Relaxed crystal structures

LiCuZnSiS4 (I-4), relaxed in HSE06:
{"group": "I-4", "cell": {"a": 5.473, "c": 10.077}, "sites": [["Li", "2a", 0, 0, 0], ["Si", "2b", 0, 0, 0.5], ["Cu", "2c", 0, 0.5, 0.25], ["Zn", "2d", 0, 0.5, 0.75], ["S", "8g", 0.2721, 0.2749, 0.1208]]}

LiCuZnSiS4 (I-4), relaxed in HSE06:
{"group": "I-4", "cell": {"a": 5.338, "c": 10.495}, "sites": [["Cu", "2a", 0, 0, 0], ["Si", "2b", 0, 0, 0.5], ["Li", "2c", 0, 0.5, 0.25], ["Zn", "2d", 0, 0.5, 0.75], ["S", "8g", 0.2695, 0.2658, 0.1166]]}

LiCuZnGeS4 (I-4), relaxed in HSE06:
{"group": "I-4", "cell": {"a": 5.391, "c": 10.645}, "sites": [["Cu", "2a", 0, 0, 0], ["Ge", "2b", 0, 0, 0.5], ["Li", "2c", 0, 0.5, 0.25], ["Zn", "2d", 0, 0.5, 0.75], ["S", "8g", 0.262, 0.2571, 0.1197]]}

LiCuZnGeS4 (I-4), relaxed in HSE06:
{"group": "I-4", "cell": {"a": 5.495, "c": 10.325}, "sites": [["Li", "2a", 0, 0, 0], ["Ge", "2b", 0, 0, 0.5], ["Cu", "2c", 0, 0.5, 0.25], ["Zn", "2d", 0, 0.5, 0.75], ["S", "8g", 0.2642, 0.2676, 0.1245]]}

LiCuZnGeS4 (Pc), relaxed in HSE06:
{"group": "Pn", "cell": {"a": 7.739, "b": 6.492, "c": 6.224, "beta": 90.02}, "sites": [["Li", "2a", 0, 0.8417, 0.995], ["Ge", "2a", -0.0009, 0.1764, 0.498], ["Cu", "2a", 0.2502, 0.3281, 0.0024], ["Zn", "2a", 0.7464, 0.3253, -0.0018], ["S", "2a", 0.0013, 0.1875, 0.8563], ["S", "2a", -0.0035, 0.8505, 0.3858], ["S", "2a", 0.2351, 0.3322, 0.3746], ["S", "2a", 0.7632, 0.333, 0.377]]}
